Computed properties of Zr2Cu3AgSi4 (C222)

This crystal was derived from ZrCu2Si2 (I4/mmm; itself a constructed crystal) by replacing 25% of the Cu by Ag in an ordered pattern.

Structure relaxed by r2SCAN in the program VASP. Relaxed separately: PBEsol (VASP), the machine-learned potential PET-OMAD-S and optPBE-vdW (VASP).

Computing times, on virtual CPUs of a shared Intel Xeon server
Method | k-points | One run
r2SCAN (VASP) | 7×6×7 | not given
r2SCAN (GPAW) | 7×6×7 | 2.6 min on 8 CPUs
PBEsol (VASP) | 7×6×7 | not given
optPBE-vdW (VASP) | 7×6×7 | not given
PET-OMAD-S | n/a | under 1 s on 1 CPU
One run is the wall time to compute the 10-atom cell from scratch, at fixed geometry with those k-points, plus any analysis of its bands, orbitals and charges, which differs between methods.

optPBE-vdW is a nonlocal van der Waals functional whose exchange was fitted to molecular dimers. The density of states is a broadened average over interpolated bands, and can be 20% or more from the value at the Fermi level itself.

data_Zr2Cu3AgSi4
_symmetry_space_group_name_H-M 'C222'
_symmetry_Int_Tables_number 21
_cell_length_a 5.356
_cell_length_b 10.41
_cell_length_c 5.361
_cell_angle_alpha 90
_cell_angle_beta 90
_cell_angle_gamma 90
loop_
_atom_site_label
_atom_site_fract_x
_atom_site_fract_y
_atom_site_fract_z
Si1 0.2404 0.141 0.26
Ag1 0 0.5 0
Cu1 0 0 0.5
Cu2 0 0 0
Cu3 0 0.5 0.5
Zr1 0.25 0.75 0.2496

Formation energy (eV/atom): r2SCAN gives −0.392, PBEsol gives −0.452, PET-OMAD-S gives −0.463, optPBE-vdW gives −0.304
Volume per atom (Å³): r2SCAN gives 14.94, PBEsol gives 14.71, PET-OMAD-S gives 14.68, optPBE-vdW gives 15.44
Bulk modulus (GPa): PET-OMAD-S gives 142
Density of states within 0.4 eV of E_F (states/eV per atom): r2SCAN gives 0.25, PBEsol gives 0.27, optPBE-vdW gives 0.30

It has no band gap in r2SCAN, and the states at the Fermi level are mainly Zr d and Cu d.

At 0 K, PET-OMAD-S finds no imaginary vibration in a supercell of 80 atoms. Its r2SCAN energy of mixing from ZrCu2Si2 and ZrAg2Si2 in the I4/mmm structure is +25 meV/atom.